Relaxed structures: Fd-3m ScNi2(100) on Pm-3m AuZn(100)

2 cells of ScNi2(100) on 5 of AuZn(100), with [010] along [012]; the film is strained by +2.7% and +2.7% in the plane and −2.7% along its normal. The learned potential PET-MAD placed the film on the substrate, for up to three pairs of terminations. DFT then relaxed up to 6 Å on each side of the interface, with the rest of the substrate held and the rest of the film rigid, and the same atoms of each slab alone.

The interface (20 Au, 28 Ni, 14 Sc and 20 Zn atoms), relaxed in r2SCAN+rVV10:
82
Lattice="3.1399 6.2797 0 -6.2797 3.1399 0 0 0 35.84" pbc="T T F"
Au -3.144 3.137 6.58
Au -0.004 3.137 6.58
Au -3.144 6.277 6.58
Au -0.004 6.277 6.58
Au 3.136 6.277 6.58
Zn -1.573 1.57 7.992
Zn -4.713 4.71 7.992
Zn -1.573 4.71 7.992
Zn 1.567 4.71 7.992
Zn -1.573 7.85 7.992
Au 0.002 0.003 9.648
Au -3.138 3.143 9.648
Au 0.002 3.143 9.648
Au -3.138 6.283 9.648
Au 0.002 6.283 9.648
Zn -1.57 1.573 11.193
Zn -4.71 4.713 11.193
Zn -1.57 4.713 11.193
Zn 1.57 4.713 11.193
Zn -1.57 7.852 11.193
Au -0.01 3.224 12.728
Au -3.127 6.3 12.725
Au -0.084 6.281 12.657
Au -3.097 9.337 12.66
Au -3.097 3.196 12.764
Zn -1.569 1.504 14.071
Zn -4.643 4.735 14.191
Zn 1.26 4.998 14.407
Zn -1.463 7.72 14.373
Zn -1.646 4.867 14.636
Au -6.217 3.214 15.522
Au 0.001 3.15 15.732
Au -3.42 6.511 15.709
Au -2.931 2.52 15.975
Au 0.44 5.951 16.979
Zn -4.286 4.363 17.189
Zn -0.76 1.524 17.672
Zn -1.516 3.944 17.712
Zn -2.132 6.3 17.833
Zn -3.022 8.582 17.856
Sc 1.232 3.623 18.519
Sc -3.422 1.951 18.73
Ni -5.417 3.987 19.474
Ni -3.075 4.7 19.463
Ni -0.675 5.443 19.524
Ni 1.653 6.303 19.52
Sc -1.033 2.762 20.387
Sc -2.701 7.453 20.429
Ni -3.864 3.153 21.147
Ni -4.617 5.512 21.132
Ni 0.889 4.718 21.164
Ni 0.07 7.075 21.163
Sc -1.871 5.096 21.939
Sc -0.327 0.401 21.967
Ni -2.274 2.373 22.804
Ni 0.086 3.14 22.814
Ni -3.842 7.061 22.828
Ni -1.489 7.863 22.819
Sc -4.228 4.33 23.634
Sc 0.463 5.894 23.645
Ni -0.703 1.579 24.462
Ni -1.488 3.934 24.461
Ni -2.273 6.289 24.462
Ni -3.058 8.644 24.461
Sc -3.449 1.974 25.301
Sc 1.261 3.543 25.301
Ni -5.422 3.931 26.12
Ni -3.044 4.724 26.124
Ni -0.713 5.501 26.12
Ni 1.665 6.294 26.124
Sc -1.092 2.758 26.947
Sc -2.662 7.468 26.947
Ni -3.841 3.149 27.729
Ni 0.869 4.719 27.729
Ni -4.626 5.504 27.729
Ni 0.084 7.074 27.729
Sc -0.303 0.405 28.67
Sc -1.873 5.115 28.67
Ni -2.196 2.388 29.225
Ni 0.019 3.128 29.231
Ni -3.765 7.098 29.225
Ni -1.551 7.838 29.231

The strained slab of Fd-3m ScNi2(100) alone (28 Ni and 14 Sc atoms), relaxed in r2SCAN+rVV10:
42
Lattice="3.1399 6.2797 0 -6.2797 3.1399 0 0 0 24" pbc="T T F"
Sc 1.164 3.814 6.789
Sc -0.207 7.944 6.786
Ni -5.515 3.934 7.579
Ni -2.981 4.774 7.579
Ni -0.759 5.484 7.563
Ni 1.703 6.306 7.563
Sc -1.102 2.768 8.449
Sc -2.671 7.478 8.445
Ni -3.846 3.145 9.075
Ni -4.636 5.525 9.098
Ni 0.864 4.722 9.173
Ni 0.076 7.083 9.175
Sc -0.317 0.415 10.02
Sc -1.888 5.126 10.02
Ni -2.29 2.387 10.831
Ni 0.085 3.154 10.836
Ni -3.852 7.075 10.834
Ni -1.493 7.885 10.831
Sc -4.242 4.34 11.66
Sc 0.467 5.911 11.68
Ni -0.711 1.593 12.485
Ni -1.496 3.948 12.484
Ni -2.281 6.303 12.485
Ni -3.066 8.658 12.484
Sc -3.457 1.988 13.324
Sc 1.253 3.558 13.324
Ni -5.43 3.945 14.143
Ni -3.052 4.738 14.147
Ni -0.72 5.515 14.143
Ni 1.658 6.308 14.147
Sc -1.1 2.772 14.97
Sc -2.67 7.482 14.97
Ni -3.848 3.163 15.752
Ni 0.861 4.733 15.752
Ni -4.634 5.518 15.752
Ni 0.076 7.088 15.752
Sc -0.311 0.419 16.693
Sc -1.881 5.129 16.693
Ni -2.203 2.402 17.248
Ni -3.773 7.112 17.248
Ni 0.012 3.142 17.254
Ni -1.558 7.852 17.254

The interface (20 Au, 28 Ni, 14 Sc and 20 Zn atoms), relaxed in r2SCAN+rVV10:
82
Lattice="3.1399 6.2797 0 -6.2797 3.1399 0 0 0 36" pbc="T T F"
Au -3.144 3.137 6.515
Au -0.004 3.137 6.515
Au -3.144 6.277 6.515
Au -0.004 6.277 6.515
Au 3.136 6.277 6.515
Zn -1.573 1.57 7.927
Zn -4.713 4.71 7.927
Zn -1.573 4.71 7.927
Zn 1.567 4.71 7.927
Zn -1.573 7.85 7.927
Au 0.002 0.003 9.583
Au -3.138 3.143 9.583
Au 0.002 3.143 9.583
Au -3.138 6.283 9.583
Au 0.002 6.283 9.583
Zn -1.57 1.573 11.128
Zn -4.71 4.713 11.128
Zn -1.57 4.713 11.128
Zn 1.57 4.713 11.128
Zn -1.57 7.852 11.128
Au -0.016 3.097 12.591
Au -3.12 6.349 12.644
Au 0 0.015 12.664
Au -3.161 3.068 12.67
Au -0.038 6.389 12.692
Zn -1.599 4.756 14.035
Zn 1.505 4.783 14.098
Zn -4.64 4.684 14.166
Zn -1.576 1.287 14.447
Zn -1.597 7.99 14.467
Au -0.038 3.099 15.514
Au -3.304 6.481 15.737
Au -2.864 3.171 15.795
Au -5.484 3.58 16.415
Au 1.268 5.867 16.446
Zn -1.179 5.288 16.491
Zn -0.456 7.634 17.564
Zn 1.181 2.923 17.752
Zn -1.601 3.317 18.122
Zn -3.174 7.983 18.078
Ni -0.816 0.941 18.397
Ni -2.483 5.614 18.421
Sc -4.369 3.736 19.053
Sc 0.262 5.41 19.128
Ni -2.462 1.841 19.909
Ni -0.106 2.639 19.938
Ni -4.055 6.593 19.942
Ni -1.684 7.356 19.919
Sc -2.074 4.588 20.804
Sc 2.66 6.179 20.768
Ni -4.038 2.676 21.572
Ni 0.661 4.257 21.594
Ni -4.824 5.041 21.603
Ni -0.124 6.608 21.607
Sc -1.298 2.255 22.387
Sc -2.87 6.977 22.388
Ni -5.615 3.453 23.232
Ni -0.909 5.025 23.244
Ni 1.455 5.816 23.247
Ni -3.259 4.239 23.252
Sc 1.054 3.065 24.07
Sc -0.516 7.775 24.07
Ni -0.913 1.115 24.886
Ni -1.69 3.447 24.883
Ni -2.483 5.825 24.886
Ni -3.26 8.157 24.883
Sc -4.485 3.837 25.719
Sc 0.225 5.406 25.719
Ni -2.467 1.893 26.579
Ni -0.11 2.68 26.571
Ni -4.037 6.603 26.579
Ni -1.679 7.39 26.571
Sc -2.178 4.604 27.303
Sc 2.532 6.174 27.303
Ni -4.053 2.71 28.193
Ni 0.657 4.28 28.193
Ni -4.817 4.993 28.19
Ni -0.108 6.563 28.19
Sc -1.337 2.269 29.001
Sc -2.907 6.979 29.001
Ni -5.977 3.336 29.453
Ni -1.268 4.906 29.453

The strained slab of Fd-3m ScNi2(100) alone (28 Ni and 14 Sc atoms), relaxed in r2SCAN+rVV10:
42
Lattice="3.1399 6.2797 0 -6.2797 3.1399 0 0 0 24" pbc="T T F"
Ni -0.805 0.801 6.603
Ni -2.375 5.511 6.603
Sc -4.434 3.829 7.061
Sc 0.275 5.402 7.063
Ni -2.455 1.913 7.876
Ni -0.162 2.676 7.886
Ni -4.025 6.622 7.876
Ni -1.732 7.386 7.885
Sc -2.056 4.546 8.754
Sc 2.655 6.116 8.754
Ni -4.054 2.699 9.485
Ni 0.656 4.269 9.485
Ni -4.845 5.076 9.496
Ni -0.136 6.646 9.496
Sc -1.284 2.228 10.357
Sc -2.854 6.937 10.357
Ni -5.612 3.479 11.172
Ni -3.286 4.256 11.183
Ni -0.903 5.048 11.172
Ni 1.423 5.825 11.183
Sc 1.047 3.088 12.003
Sc -0.523 7.798 12.003
Ni -0.92 1.138 12.819
Ni -1.698 3.47 12.816
Ni -2.49 5.848 12.819
Ni -3.268 8.18 12.816
Sc -4.492 3.86 13.652
Sc 0.218 5.429 13.652
Ni -2.474 1.916 14.513
Ni -0.117 2.703 14.504
Ni -4.044 6.626 14.513
Ni -1.687 7.413 14.504
Sc -2.185 4.627 15.237
Sc 2.525 6.197 15.237
Ni -4.06 2.733 16.126
Ni 0.65 4.303 16.126
Ni -4.825 5.016 16.124
Ni -0.115 6.586 16.124
Sc -1.344 2.292 16.934
Sc -2.914 7.002 16.934
Ni -5.985 3.36 17.386
Ni -1.275 4.929 17.386

The interface (20 Au, 28 Ni, 14 Sc and 20 Zn atoms), relaxed in r2SCAN+rVV10:
82
Lattice="3.1399 6.2797 0 -6.2797 3.1399 0 0 0 36" pbc="T T F"
Au -3.144 3.137 6.571
Au -0.004 3.137 6.571
Au -3.144 6.277 6.571
Au -0.004 6.277 6.571
Au 3.136 6.277 6.571
Zn -1.573 1.57 7.983
Zn -4.713 4.71 7.983
Zn -1.573 4.71 7.983
Zn 1.567 4.71 7.983
Zn -1.573 7.85 7.983
Au 0.002 0.003 9.639
Au -3.138 3.143 9.639
Au 0.002 3.143 9.639
Au -3.138 6.283 9.639
Au 0.002 6.283 9.639
Zn -1.57 1.573 11.184
Zn -4.71 4.713 11.184
Zn -1.57 4.713 11.184
Zn 1.57 4.713 11.184
Zn -1.57 7.852 11.184
Au -3.123 9.384 12.62
Au -3.172 3.15 12.681
Au 0.024 3.166 12.677
Au 0.056 6.226 12.714
Au -3.179 6.34 12.749
Zn -1.498 1.588 14.17
Zn -4.828 4.761 14.298
Zn -1.595 4.798 14.27
Zn -1.428 7.491 14.434
Zn 0.934 4.412 14.776
Au 2.928 5.885 15.371
Au -3.088 3.149 15.566
Au -3.506 6.159 16.154
Au -0.651 5.702 16.61
Zn -1.867 1.086 16.722
Au -0.253 3.096 16.815
Zn -5.102 4.157 17.047
Zn -1.577 7.979 17.091
Zn 2.164 5.099 18.012
Zn -2.692 3.707 18.121
Ni -0.634 1.523 18.824
Ni -4.648 5.704 18.772
Ni -2.275 6.364 18.755
Ni 0.071 7.126 18.812
Sc -0.273 4.45 19.386
Sc -5.009 2.843 19.646
Ni -2.245 2.419 20.393
Ni -3.063 4.79 20.377
Ni 1.65 6.344 20.433
Ni -3.799 7.164 20.426
Sc 0.48 2.128 21.193
Sc -1.092 6.693 21.219
Ni -1.482 4.015 22.038
Ni -3.819 3.226 22.071
Ni 0.884 4.774 22.067
Ni -3.048 8.716 22.094
Sc -1.864 1.255 22.838
Sc -3.446 5.962 22.869
Ni 0.083 3.209 23.711
Ni -5.394 4.009 23.709
Ni -0.689 5.571 23.711
Ni -1.464 7.923 23.712
Sc -2.649 3.61 24.525
Sc 2.061 5.18 24.525
Ni -0.693 1.644 25.365
Ni -4.604 5.573 25.363
Ni -2.262 6.354 25.365
Ni 0.106 7.143 25.363
Sc -5.002 2.826 26.163
Sc -0.292 4.396 26.163
Ni -2.254 2.423 27.06
Ni -3.045 4.795 27.062
Ni 1.665 6.365 27.062
Ni -3.824 7.133 27.06
Sc 0.492 2.04 27.75
Sc -1.078 6.75 27.75
Ni -3.887 3.196 28.627
Ni -1.415 4.021 28.625
Ni 0.823 4.766 28.627
Ni -2.985 8.731 28.625
Sc -1.862 1.253 29.395
Sc -3.432 5.963 29.395

The strained slab of Fd-3m ScNi2(100) alone (28 Ni and 14 Sc atoms), relaxed in r2SCAN+rVV10:
42
Lattice="3.1399 6.2797 0 -6.2797 3.1399 0 0 0 24" pbc="T T F"
Ni -0.624 1.64 6.758
Ni -4.65 5.53 6.758
Ni -2.194 6.349 6.758
Ni 0.059 7.1 6.758
Sc -4.994 2.8 7.304
Sc -0.284 4.369 7.304
Ni -2.245 2.405 8.264
Ni -3.031 4.765 8.265
Ni 1.679 6.335 8.265
Ni -3.815 7.115 8.264
Sc 0.502 2.015 9.02
Sc -1.067 6.725 9.02
Ni -3.807 3.195 9.884
Ni -1.469 3.974 9.884
Ni 0.903 4.765 9.884
Ni -3.039 8.684 9.884
Sc -1.852 1.231 10.714
Sc -3.422 5.941 10.714
Ni 0.107 3.2 11.543
Ni -5.383 3.97 11.543
Ni -0.673 5.54 11.543
Ni -1.463 7.909 11.543
Sc -2.638 3.586 12.357
Sc 2.071 5.156 12.357
Ni -0.682 1.62 13.197
Ni -4.593 5.549 13.194
Ni -2.252 6.33 13.197
Ni 0.116 7.119 13.194
Sc -4.991 2.802 13.995
Sc -0.282 4.372 13.995
Ni -2.243 2.4 14.892
Ni -3.034 4.772 14.894
Ni 1.675 6.341 14.894
Ni -3.813 7.109 14.892
Sc 0.503 2.016 15.582
Sc -1.067 6.726 15.582
Ni -3.877 3.172 16.458
Ni -1.405 3.997 16.457
Ni 0.833 4.742 16.458
Ni -2.975 8.707 16.457
Sc -1.851 1.229 17.227
Sc -3.421 5.939 17.227
